Relaxed structures from a DFT study of N on O's site in amorphous In-Ga-Zn oxide (In:Ga:Zn = 1:3:2)

They can include metastable forms and reference structures, such as a clean host or a free molecule. Learned potentials proposed many of the starting structures, and made any amorphous part.

A periodic cell (Ga36In12NO95Zn24, charge +1), relaxed in r2SCAN:
168
Lattice="12.8947 0 0 0 12.8947 0 0 0 12.8947" pbc="T T T"
O 11.75 7.745 0.001
O 9.747 9.753 0.027
O 6.637 10.258 0.198
O 11.639 12.688 0.178
Ga 10.531 4.349 0.374
O 6.38 7.187 0.392
Zn 3.664 3.445 0.58
Ga 0.87 5.131 0.607
O 3.327 7.483 0.725
O 6.115 12.78 0.73
O 7.367 2.799 0.766
O 10.462 2.578 0.926
In 5.122 8.657 1.048
O 0.861 9.666 1.182
O 4.088 10.479 1.162
Zn 2.218 11.183 1.16
In 6.587 5.188 1.281
O 8.883 12.654 1.405
Ga 6.196 1.511 1.497
Ga 7.378 11.523 1.498
O 2.099 4.215 1.552
Ga 11.584 6.886 1.639
Ga 10.675 12.411 1.72
O 0.627 1.663 1.807
O 0.484 6.509 1.774
Ga 9.849 9.479 1.839
O 4.56 2.186 1.921
O 10.496 5.409 1.879
Zn 1.891 7.965 1.865
Zn 8.887 1.88 2.024
O 8.163 9.813 2.436
O 11.008 10.779 2.459
O 5.023 4.749 2.733
In 11.89 2.47 2.825
O 10.934 8.196 2.78
Zn 4.505 11.616 2.817
O 2.716 12.35 2.763
O 7.267 1.422 3.046
O 7.783 5.62 2.98
O 4.848 7.903 3.046
Zn 2.002 1.22 3.142
O 11.074 0.513 3.234
In 12.69 9.815 3.165
O 6.386 11.525 3.167
Ga 1.717 4.343 3.324
Ga 4.525 3.106 3.521
O 9.922 3.08 3.51
Ga 9.409 4.897 3.454
Ga 4.349 6.214 3.588
O 1.434 8.631 3.624
O 12.807 4.218 3.689
O 2.524 5.93 3.871
O 2.706 2.918 3.965
Ga 7.531 10.259 4.112
O 0.588 11.516 4.151
Ga 7.278 0.349 4.521
Ga 12.283 12.864 4.532
O 0.222 1.582 4.556
O 10.554 5.828 4.611
Zn 4.336 8.944 4.551
O 3.963 10.796 4.64
O 8.468 11.791 4.665
Zn 7.016 5.78 4.793
Ga 1.669 7.299 4.838
Ga 2.322 11.631 4.886
O 5.4 2.497 4.973
In 10.697 7.824 5.078
O 11.658 9.644 5.142
O 5.138 5.953 5.241
O 8.283 4.355 5.337
Ga 12.087 4.874 5.305
O 8.942 9.158 5.255
Zn 9.458 2.736 5.451
O 6.357 9.484 5.46
O 2.621 0.432 5.566
O 0.168 6.597 5.607
O 3.18 7.912 5.738
In 9.977 10.979 5.775
O 6.007 12.709 5.831
O 8.067 1.476 5.895
Zn 6.835 3.232 6.025
Zn 5.224 10.994 6.189
O 11.654 12.193 6.154
In 4.369 1.266 6.346
In 1.292 2.117 6.25
O 7.787 6.705 6.349
O 10.714 3.906 6.432
Ga 7.618 8.48 6.459
Zn 12.844 10.416 6.46
O 1.813 10.618 6.482
O 0.312 4.053 6.632
Ga 4.194 6.678 6.684
Zn 9.411 5.521 6.763
O 3.072 2.774 6.984
O 10.627 7.198 7.083
Zn 0.96 5.742 7.321
O 2.907 5.651 7.491
In 7.292 0.306 7.579
O 9.318 11.807 7.619
O 12.806 1.595 7.757
O 6.458 3.943 7.76
O 5.504 7.187 7.849
Zn 11.143 0.119 7.908
Ga 11.682 3.138 7.875
O 4.361 10.922 7.895
Ga 2.727 10.105 7.982
O 5.392 1.25 8.111
Zn 6.833 5.75 8.198
O 8.274 8.938 8.155
O 12.402 9.529 8.165
O 10.324 1.832 8.323
Ga 3.021 4.021 8.287
Ga 11.795 7.761 8.381
O 3.182 8.447 8.62
O 6.873 11.466 8.747
O 8.767 5.812 8.822
O 0.356 6.745 8.802
Ga 8.514 10.68 8.844
Ga 6.108 2.673 9.065
O 7.66 1.537 9.188
Ga 8.969 7.602 9.258
O 1.609 3.53 9.364
O 11.564 4.27 9.365
Ga 4.808 7.713 9.51
O 1.82 10.76 9.534
Ga 5.334 10.774 9.477
O 12.018 12.221 9.539
Zn 0.347 0.994 9.579
O 4.266 3.649 9.604
Zn 1.791 7.647 9.604
Ga 12.876 10.597 9.592
O 2.224 0.664 9.811
Ga 9.324 1.66 9.834
O 10.69 7.782 9.843
Zn 9.848 4.79 10.099
O 6.174 6.19 10.226
O 5.649 9.151 10.245
Zn 2.93 2.343 10.416
O 3.708 6.521 10.505
O 9.162 10.525 10.498
In 0.241 4.13 10.736
Ga 2.632 12.034 10.688
O 6.325 3.319 10.797
O 4.432 11.683 10.831
Ga 5.027 4.823 10.888
O 9.341 3.104 11.021
O 8.362 7.947 11.037
O 9.814 0.481 11.115
O 12.219 10.049 11.243
O 12.709 1.984 11.263
O 1.565 8.239 11.454
In 10.706 11.557 11.492
Ga 7.174 6.729 11.686
Zn 10.365 8.296 11.678
Zn 7.962 9.752 11.848
Ga 7.729 3.372 11.911
O 1.653 5.391 11.879
Ga 2.74 6.88 12.015
O 9.54 5.461 12.132
Zn 10.994 1.556 12.206
O 2.716 2.306 12.282
N 8.08 5.201 12.383
O 1.878 12.132 12.384
Ga 0.217 8.968 12.46
Zn 5.098 11.488 12.603
O 12.248 4.467 12.66
O 4.955 4.721 12.731
In 1.078 1.141 12.776

A periodic cell (Ga36In12NO95Zn24, charge +1), relaxed in HSE06:
168
Lattice="12.8947 0 0 0 12.8947 0 0 0 12.8947" pbc="T T T"
O 11.749 7.753 0.003
O 9.741 9.735 0.039
O 6.634 10.253 0.215
O 11.6 12.648 0.181
Ga 10.535 4.344 0.38
O 6.377 7.206 0.389
Zn 3.695 3.47 0.592
Ga 0.862 5.136 0.59
O 3.315 7.502 0.704
O 6.112 12.772 0.747
O 7.4 2.754 0.756
O 10.491 2.576 0.929
In 5.107 8.653 1.05
O 0.853 9.671 1.181
O 4.087 10.473 1.162
Zn 2.217 11.188 1.164
In 6.6 5.228 1.279
O 8.875 12.639 1.429
Ga 6.213 1.503 1.501
O 2.082 4.209 1.531
Ga 7.368 11.515 1.513
Ga 11.582 6.889 1.635
Ga 10.663 12.39 1.729
O 0.631 1.656 1.799
O 0.476 6.504 1.757
Ga 9.846 9.472 1.848
O 4.592 2.201 1.919
O 10.508 5.407 1.878
Zn 1.873 7.964 1.852
Zn 8.891 1.872 2.014
O 8.168 9.809 2.452
O 11.011 10.764 2.466
O 5.039 4.759 2.721
In 11.897 2.456 2.82
O 10.93 8.189 2.778
Zn 4.5 11.594 2.823
O 2.713 12.345 2.784
O 7.799 5.622 2.97
O 4.838 7.9 3.038
O 7.269 1.412 3.057
O 11.094 0.505 3.224
Zn 1.994 1.218 3.157
In 12.688 9.815 3.173
O 6.385 11.513 3.176
Ga 1.718 4.331 3.304
Ga 4.542 3.116 3.513
O 9.934 3.081 3.505
Ga 9.421 4.897 3.452
Ga 4.347 6.212 3.579
O 1.406 8.61 3.617
O 12.814 4.191 3.692
O 2.525 5.92 3.84
O 2.725 2.924 3.937
Ga 7.533 10.265 4.119
O 0.59 11.503 4.162
Ga 7.288 0.351 4.533
Ga 12.289 12.854 4.529
O 0.239 1.562 4.559
O 10.563 5.834 4.606
Zn 4.347 8.933 4.561
O 3.958 10.783 4.647
O 8.468 11.789 4.681
Zn 7.027 5.795 4.785
Ga 1.67 7.278 4.817
Ga 2.327 11.635 4.892
O 5.391 2.523 4.983
In 10.69 7.828 5.069
O 11.652 9.639 5.142
O 5.141 5.95 5.225
O 8.282 4.363 5.327
Ga 12.09 4.865 5.3
O 8.952 9.164 5.262
Zn 9.454 2.748 5.443
O 6.37 9.488 5.467
O 2.627 0.431 5.581
O 0.186 6.565 5.595
O 3.179 7.881 5.716
In 9.976 10.979 5.782
O 6.004 12.723 5.83
O 8.067 1.475 5.906
Zn 6.844 3.232 6.033
O 11.643 12.193 6.143
Zn 5.225 11.004 6.185
In 4.363 1.289 6.335
In 1.273 2.099 6.271
O 7.783 6.719 6.346
O 10.709 3.917 6.434
Ga 7.636 8.49 6.461
Zn 12.843 10.415 6.457
O 1.812 10.629 6.489
O 0.295 4.033 6.638
Ga 4.185 6.65 6.667
Zn 9.411 5.536 6.758
O 3.045 2.761 6.991
O 10.635 7.213 7.065
Zn 0.949 5.736 7.313
O 2.896 5.63 7.471
In 7.272 0.312 7.578
O 9.328 11.788 7.622
O 12.797 1.597 7.772
O 6.497 3.936 7.775
Zn 11.137 0.119 7.911
Ga 11.671 3.14 7.875
O 5.47 7.155 7.853
O 4.359 10.921 7.893
Ga 2.721 10.125 7.99
O 5.392 1.272 8.089
Zn 6.827 5.749 8.218
O 8.27 8.945 8.161
O 12.417 9.536 8.172
O 10.317 1.835 8.323
Ga 3.011 4.016 8.286
Ga 11.784 7.777 8.373
O 3.155 8.459 8.615
O 6.87 11.47 8.732
O 8.772 5.834 8.825
O 0.339 6.756 8.782
Ga 8.509 10.688 8.85
Ga 6.119 2.671 9.065
O 7.653 1.51 9.194
Ga 8.959 7.615 9.269
O 1.616 3.537 9.383
O 11.561 4.254 9.378
Ga 4.773 7.722 9.49
O 1.819 10.776 9.544
Ga 5.333 10.779 9.469
O 12.024 12.224 9.536
Zn 0.354 0.991 9.593
O 4.272 3.666 9.588
Zn 1.762 7.659 9.598
Ga 12.877 10.606 9.597
O 2.232 0.669 9.83
Ga 9.317 1.666 9.834
O 10.679 7.819 9.83
Zn 9.834 4.781 10.094
O 6.174 6.179 10.231
O 5.632 9.149 10.212
Zn 2.951 2.349 10.411
O 3.709 6.535 10.509
O 9.14 10.551 10.511
In 0.236 4.126 10.734
Ga 2.641 12.041 10.698
O 6.304 3.295 10.802
O 4.437 11.676 10.832
Ga 5.035 4.819 10.884
O 9.302 3.114 11.001
O 8.356 7.941 11.044
O 9.851 0.5 11.1
O 12.215 10.065 11.245
O 12.752 1.986 11.295
O 1.542 8.243 11.45
In 10.696 11.563 11.481
Ga 7.163 6.725 11.686
Zn 10.366 8.297 11.678
Ga 7.707 3.368 11.915
O 1.639 5.405 11.867
Zn 7.972 9.745 11.876
Ga 2.726 6.894 12.001
Zn 11.036 1.528 12.227
O 9.496 5.431 12.165
O 2.785 2.314 12.28
N 8.062 5.195 12.393
O 1.903 12.165 12.398
Ga 0.205 8.981 12.461
O 12.237 4.486 12.641
Zn 5.107 11.487 12.607
O 4.99 4.732 12.727
In 1.155 1.186 12.784

A periodic cell (Ga36In12O96Zn24), relaxed in r2SCAN:
168
Lattice="12.8947 0 0 0 12.8947 0 0 0 12.8947" pbc="T T T"
O 6.715 10.229 0.144
O 11.636 12.881 0.097
Ga 10.702 4.35 0.207
O 9.721 2.762 0.314
O 6.448 7.033 0.498
Zn 3.611 3.293 0.719
O 3.308 7.349 0.749
O 6.106 12.736 0.721
O 7.136 2.817 0.864
Ga 0.806 4.866 0.864
O 12.295 3.666 0.951
In 5.117 8.491 1.024
O 4.139 10.337 1.118
O 0.926 9.632 1.234
Zn 2.278 11.121 1.163
In 6.573 4.955 1.327
Ga 7.443 11.505 1.445
O 8.909 12.722 1.361
O 10.354 5.641 1.492
Ga 11.612 6.986 1.541
Ga 6.108 1.426 1.563
O 2.245 4.212 1.739
O 0.454 6.471 1.745
Ga 9.961 9.573 1.73
Ga 10.71 12.5 1.673
O 0.827 1.388 1.945
Zn 1.894 7.869 1.907
Zn 8.822 1.972 1.99
O 4.444 1.997 2.172
O 11.143 10.858 2.34
O 8.289 9.878 2.376
O 10.941 8.265 2.713
In 12.165 2.525 2.841
Zn 4.58 11.417 2.808
O 2.837 12.201 2.781
Zn 2.499 1.211 2.856
O 5.098 4.619 2.893
O 7.863 5.367 2.975
O 7.233 1.428 3.068
Ga 9.644 4.996 3.111
O 4.931 7.822 3.054
O 6.432 11.453 3.105
O 11.165 0.603 3.151
In 12.707 9.763 3.2
O 10.003 3.149 3.276
Ga 1.892 4.329 3.512
Ga 4.622 3.029 3.739
O 0.09 4.279 3.739
Ga 4.499 6.158 3.689
O 1.478 8.573 3.665
O 2.681 5.921 3.996
Ga 7.622 10.32 4.06
O 0.63 11.498 4.126
O 2.781 2.844 4.154
O 10.748 5.875 4.322
Ga 12.377 0.006 4.456
O 8.543 11.898 4.549
Ga 7.335 0.427 4.571
Zn 4.494 8.866 4.591
O 0.064 1.682 4.717
O 4.016 10.707 4.657
Zn 7.21 5.657 4.789
Ga 2.38 11.589 4.831
Ga 1.799 7.308 4.933
In 10.443 7.8 5.034
O 11.633 9.563 5.114
O 5.476 2.396 5.176
O 8.95 9.377 5.215
Zn 9.473 2.846 5.273
Ga 12.206 4.969 5.286
O 5.354 5.965 5.323
O 6.391 9.462 5.423
O 2.706 0.361 5.579
O 8.244 4.315 5.739
O 0.365 6.557 5.744
In 10.04 11.096 5.694
O 8.325 6.93 5.775
O 3.351 7.854 5.81
O 8.158 1.497 5.9
O 6.098 12.643 5.854
O 11.75 12.172 6.095
In 1.446 2.112 6.174
O 10.839 3.941 6.21
Zn 5.259 10.947 6.188
Zn 6.868 3.134 6.316
Ga 7.689 8.494 6.365
Zn 12.87 10.313 6.389
O 1.841 10.547 6.434
In 4.409 1.123 6.509
O 0.449 4.01 6.589
Zn 9.466 5.486 6.822
Ga 4.336 6.589 6.767
O 10.774 7.069 6.998
O 3.152 2.643 7.175
Zn 1.097 5.628 7.419
In 7.381 0.186 7.561
Ga 11.809 3.106 7.625
O 3.07 5.526 7.564
O 9.29 11.774 7.556
O 0.054 1.565 7.729
Zn 11.348 0.161 7.815
Ga 2.754 10.072 7.947
O 4.391 10.896 7.89
O 6.285 3.8 8.004
O 5.629 7.02 8.009
O 10.409 1.827 8.089
O 8.281 8.863 8.096
O 12.468 9.469 8.137
O 5.43 1.017 8.259
Ga 11.878 7.68 8.32
Ga 3.174 3.928 8.448
Zn 6.786 5.501 8.614
O 3.228 8.417 8.579
O 8.743 5.828 8.768
Ga 8.557 10.61 8.78
O 6.91 11.375 8.794
O 0.423 6.678 8.872
O 11.666 4.305 8.993
O 7.748 1.459 9.09
Ga 6.131 2.426 9.256
Ga 8.954 7.588 9.277
O 1.696 3.623 9.519
Ga 0.018 10.588 9.535
O 1.855 10.745 9.502
Ga 5.344 10.715 9.486
O 12.058 12.221 9.497
Zn 0.371 1.108 9.592
Ga 9.424 1.766 9.612
Zn 1.877 7.604 9.645
Ga 4.753 7.66 9.573
O 10.703 7.781 9.744
O 4.327 3.441 9.847
O 2.201 0.67 9.925
Zn 10.089 4.878 9.957
O 5.657 9.081 10.258
O 9.275 10.414 10.405
O 6.166 5.956 10.49
O 3.549 6.562 10.513
Zn 2.806 2.359 10.64
O 9.275 3.269 10.649
In 0.109 4.346 10.606
Ga 2.624 12.004 10.72
O 4.423 11.613 10.84
O 9.841 0.557 10.926
O 6.502 3.029 11.011
Ga 5.248 4.445 11.135
O 8.394 7.832 11.078
O 12.247 10.092 11.213
O 12.691 2.115 11.257
In 10.731 11.655 11.379
O 1.557 8.197 11.496
Zn 10.541 8.528 11.511
O 11.252 5.118 11.563
Ga 7.302 6.57 11.833
Zn 8.028 9.702 11.8
Zn 10.926 1.688 12.057
Ga 8.043 3.237 12.068
O 1.408 5.285 12.074
Ga 2.609 6.734 12.078
O 1.809 12.027 12.393
O 2.693 2.09 12.49
Ga 0.29 9.056 12.473
O 8.057 5.051 12.575
Zn 5.143 11.382 12.589
In 0.913 1.04 12.813
O 9.803 9.916 12.826
O 4.854 4.576 12.891
O 11.753 7.946 12.884

A periodic cell (Ga36In12NO95Zn24, net moment 1 μB), relaxed in r2SCAN:
168
Lattice="12.8947 0 0 0 12.8947 0 0 0 12.8947" pbc="T T T"
O 11.641 0.15 0.134
O 9.343 10.675 0.112
Ga 10.389 4.545 0.16
O 6.623 10.041 0.162
O 11.196 8.394 0.312
O 9.617 2.775 0.358
O 6.374 6.836 0.482
O 6.309 12.723 0.583
O 3.308 7.377 0.651
O 6.923 2.975 0.799
Zn 3.426 3.171 0.76
Ga 0.627 4.907 0.819
O 12.071 3.774 0.896
In 5.147 8.508 0.986
O 4.113 10.357 1.126
O 0.892 9.695 1.232
Zn 2.29 11.157 1.179
Ga 7.65 11.429 1.323
In 6.566 4.961 1.439
Ga 6.133 1.392 1.483
O 0.316 6.591 1.543
Ga 10.052 9.605 1.53
O 10.265 5.743 1.592
O 8.949 12.889 1.567
O 2.152 4.341 1.658
Ga 11.486 7.099 1.703
Zn 1.823 7.921 1.719
Ga 10.745 12.546 1.688
O 0.843 1.558 1.904
Zn 8.897 1.926 2.106
O 4.464 1.997 2.073
O 11.272 10.862 2.149
O 8.407 9.838 2.367
In 12.132 2.596 2.801
O 5.007 4.653 2.813
Zn 4.611 11.415 2.814
O 2.861 12.23 2.783
O 10.961 8.364 2.916
Zn 2.359 1.173 3.014
O 7.164 1.534 3.041
O 7.849 5.353 3.033
O 4.973 7.833 3.025
O 6.488 11.432 2.99
O 11.211 0.634 3.178
Ga 9.639 5.005 3.205
O 10.002 3.164 3.335
In 12.704 9.81 3.263
Ga 1.876 4.362 3.455
Ga 4.626 3.013 3.643
O 1.471 8.564 3.565
O 0.072 4.354 3.709
Ga 4.472 6.193 3.671
O 2.667 5.94 3.975
Ga 7.661 10.341 3.998
O 2.79 2.884 4.067
O 0.648 11.557 4.123
O 10.747 5.921 4.36
Ga 12.413 0.073 4.477
Ga 7.318 0.45 4.495
O 8.54 11.945 4.512
Zn 4.554 8.888 4.575
O 0.16 1.742 4.65
O 4.017 10.719 4.663
Zn 7.2 5.714 4.839
Ga 1.808 7.361 4.881
Ga 2.381 11.582 4.864
In 10.454 7.89 5.032
O 5.457 2.48 5.132
O 8.95 9.449 5.227
O 11.629 9.684 5.181
Ga 12.224 5.041 5.294
O 5.336 5.963 5.298
Zn 9.486 2.876 5.368
O 6.392 9.502 5.418
O 2.682 0.405 5.51
O 0.385 6.629 5.73
In 10.032 11.177 5.683
O 8.124 1.533 5.849
O 8.26 4.369 5.755
O 8.312 6.994 5.777
O 3.369 7.88 5.777
O 6.064 12.666 5.766
O 11.735 12.281 6.092
In 1.421 2.174 6.198
O 10.851 4.013 6.23
Zn 5.249 10.964 6.231
Zn 6.843 3.198 6.279
In 4.407 1.146 6.411
Ga 7.71 8.571 6.372
Zn 12.814 10.427 6.495
O 1.793 10.58 6.462
O 0.458 4.096 6.603
Ga 4.323 6.595 6.737
Zn 9.455 5.589 6.83
O 10.794 7.133 6.971
O 3.165 2.656 7.118
Zn 1.125 5.741 7.43
In 7.376 0.229 7.485
O 3.078 5.524 7.535
O 9.26 11.858 7.532
Ga 11.812 3.189 7.636
O 0.026 1.648 7.723
Zn 11.271 0.255 7.789
O 4.283 10.873 7.888
O 6.365 3.84 8.014
Ga 2.633 10.071 8.013
O 10.356 1.939 8.057
O 5.525 7.043 8.056
O 8.332 8.911 8.091
O 5.448 1.053 8.152
O 12.371 9.57 8.217
Ga 11.884 7.747 8.3
Ga 3.188 3.926 8.399
Zn 6.765 5.579 8.643
O 6.816 11.36 8.612
O 2.967 8.4 8.67
Ga 8.501 10.675 8.737
O 8.723 5.944 8.771
O 0.405 6.733 8.879
O 7.744 1.426 9.097
O 11.669 4.319 9.064
Ga 6.148 2.419 9.201
Ga 8.972 7.704 9.373
O 12.002 12.342 9.412
O 1.744 3.631 9.494
Ga 4.551 7.758 9.529
Ga 5.287 10.768 9.458
Zn 0.325 1.073 9.58
Ga 9.406 1.848 9.602
O 1.764 10.745 9.589
Ga 12.796 10.7 9.627
O 4.359 3.357 9.762
O 10.747 7.708 9.772
O 2.167 0.64 9.865
Zn 10.061 4.96 9.889
Zn 1.72 7.621 10.009
O 5.515 9.124 10.215
O 9.155 10.501 10.371
O 6.166 5.823 10.543
Zn 2.806 2.307 10.572
O 9.274 3.367 10.647
In 0.149 4.261 10.618
O 3.426 6.701 10.603
Ga 2.605 12.016 10.741
O 4.423 11.673 10.854
O 9.812 0.717 10.974
O 6.498 2.929 11.036
O 8.205 7.895 11.038
Ga 5.259 4.312 11.086
O 12.68 2.169 11.238
Zn 11.654 7.243 11.402
O 12.149 10.497 11.352
O 0.538 8.034 11.5
In 10.475 11.75 11.465
O 11.288 5.332 11.585
Ga 7.333 6.521 11.816
Zn 8.053 9.681 11.79
Zn 10.931 1.808 12.128
Ga 8.034 3.2 12.101
O 1.408 5.216 12.065
Ga 3.1 6.053 12.287
O 2.657 2.011 12.413
N 8.446 5.095 12.449
O 1.793 12.031 12.409
O 4.372 4.663 12.643
Ga 12.828 9.36 12.603
Zn 5.175 11.36 12.606
In 0.859 1.012 12.807

A periodic cell (Ga36In12NO95Zn24, net moment 1 μB), relaxed in HSE06:
168
Lattice="12.8947 0 0 0 12.8947 0 0 0 12.8947" pbc="T T T"
O 11.633 0.136 0.142
O 9.323 10.671 0.131
Ga 10.407 4.552 0.154
O 6.604 10.016 0.184
O 9.636 2.788 0.34
O 11.188 8.416 0.32
O 6.369 6.815 0.496
O 3.308 7.387 0.637
O 6.343 12.726 0.577
O 6.97 3.003 0.801
Zn 3.419 3.152 0.763
Ga 0.632 4.921 0.809
O 12.077 3.795 0.896
In 5.137 8.506 1.002
O 4.109 10.367 1.147
O 0.876 9.706 1.228
Zn 2.285 11.173 1.201
Ga 7.651 11.435 1.341
Ga 6.174 1.405 1.465
In 6.575 4.963 1.47
O 0.304 6.598 1.531
O 10.276 5.75 1.584
Ga 10.047 9.617 1.55
O 8.965 12.892 1.58
O 2.141 4.338 1.652
Ga 11.481 7.115 1.692
Zn 1.809 7.93 1.696
Ga 10.756 12.553 1.705
O 0.815 1.569 1.862
O 4.527 2.028 2.026
Zn 8.908 1.939 2.093
O 11.265 10.869 2.176
O 8.404 9.851 2.382
In 12.136 2.6 2.769
O 5.028 4.658 2.828
Zn 4.59 11.427 2.833
O 2.83 12.248 2.826
O 10.956 8.366 2.916
O 7.184 1.53 3.036
O 7.873 5.369 3.03
O 4.963 7.826 3.026
O 6.48 11.44 2.993
O 11.229 0.655 3.19
Zn 2.172 1.146 3.166
Ga 9.658 5.016 3.196
O 10.018 3.176 3.326
In 12.697 9.801 3.268
Ga 1.883 4.346 3.447
Ga 4.636 2.992 3.611
O 1.443 8.542 3.557
O 0.08 4.306 3.726
Ga 4.469 6.187 3.68
O 2.816 2.885 4.045
O 2.667 5.926 3.961
Ga 7.651 10.357 4.006
O 0.642 11.524 4.148
O 10.755 5.926 4.36
Ga 12.415 0.05 4.473
Ga 7.322 0.461 4.5
O 8.535 11.949 4.524
O 0.356 1.644 4.553
Zn 4.565 8.878 4.589
O 4.013 10.706 4.672
Zn 7.21 5.733 4.833
Ga 1.807 7.341 4.862
Ga 2.384 11.575 4.882
In 10.45 7.894 5.028
O 5.459 2.481 5.116
O 8.953 9.456 5.224
O 11.616 9.687 5.181
Ga 12.226 5.031 5.29
O 5.342 5.976 5.3
Zn 9.47 2.896 5.36
O 6.402 9.509 5.425
O 2.701 0.385 5.555
O 0.398 6.598 5.716
In 10.02 11.177 5.687
O 8.252 4.382 5.757
O 8.319 7.013 5.772
O 3.363 7.853 5.76
O 6.069 12.675 5.767
O 8.121 1.537 5.855
O 11.704 12.298 6.071
In 1.417 2.158 6.228
O 10.855 4.008 6.227
Zn 5.246 10.976 6.232
Zn 6.839 3.203 6.279
In 4.418 1.168 6.4
Ga 7.725 8.587 6.373
Zn 12.809 10.419 6.492
O 1.786 10.582 6.475
O 0.451 4.072 6.599
Ga 4.314 6.581 6.738
Zn 9.45 5.606 6.824
O 10.798 7.148 6.958
O 3.162 2.656 7.115
Zn 1.119 5.732 7.424
In 7.371 0.23 7.482
O 3.073 5.508 7.532
O 9.247 11.845 7.53
Ga 11.805 3.189 7.641
O 0.013 1.646 7.707
Zn 11.259 0.252 7.785
O 4.277 10.882 7.893
O 6.395 3.833 8.027
Ga 2.627 10.089 8.025
O 5.461 1.075 8.131
O 10.359 1.938 8.067
O 5.5 7.024 8.067
O 8.328 8.915 8.098
O 12.36 9.582 8.221
Ga 11.873 7.763 8.294
Ga 3.188 3.918 8.402
O 6.808 11.367 8.606
Zn 6.762 5.577 8.662
O 2.958 8.416 8.661
Ga 8.486 10.679 8.746
O 8.729 5.949 8.775
O 0.399 6.758 8.851
O 7.744 1.398 9.106
O 11.692 4.31 9.074
Ga 6.165 2.416 9.204
Ga 8.963 7.704 9.381
O 12.026 12.344 9.379
O 1.75 3.624 9.498
Ga 4.532 7.777 9.516
Ga 5.281 10.78 9.457
Zn 0.336 1.055 9.565
Ga 9.402 1.829 9.603
O 1.755 10.743 9.604
Ga 12.788 10.706 9.63
O 4.369 3.354 9.754
O 10.737 7.721 9.765
O 2.174 0.625 9.867
Zn 10.072 4.942 9.883
Zn 1.71 7.625 10
O 5.508 9.133 10.19
O 9.119 10.52 10.386
Zn 2.824 2.29 10.56
O 9.274 3.352 10.629
In 0.158 4.227 10.631
O 6.173 5.801 10.562
O 3.42 6.73 10.604
Ga 2.605 12.008 10.752
O 4.421 11.666 10.865
O 9.836 0.693 10.958
O 6.503 2.921 11.043
O 8.188 7.889 11.039
Ga 5.259 4.296 11.09
O 12.687 2.154 11.238
Zn 11.663 7.238 11.381
O 12.129 10.517 11.352
O 0.521 8.064 11.49
In 10.443 11.734 11.499
O 11.303 5.327 11.577
Ga 7.322 6.52 11.827
Zn 8.032 9.672 11.803
Zn 10.933 1.784 12.123
Ga 8.049 3.222 12.086
O 1.4 5.232 12.054
Ga 3.103 6.057 12.275
O 2.645 2.018 12.397
N 8.475 5.109 12.426
O 1.798 12.038 12.417
O 4.345 4.656 12.619
Ga 12.808 9.376 12.601
Zn 5.181 11.361 12.624
In 0.87 1.01 12.792
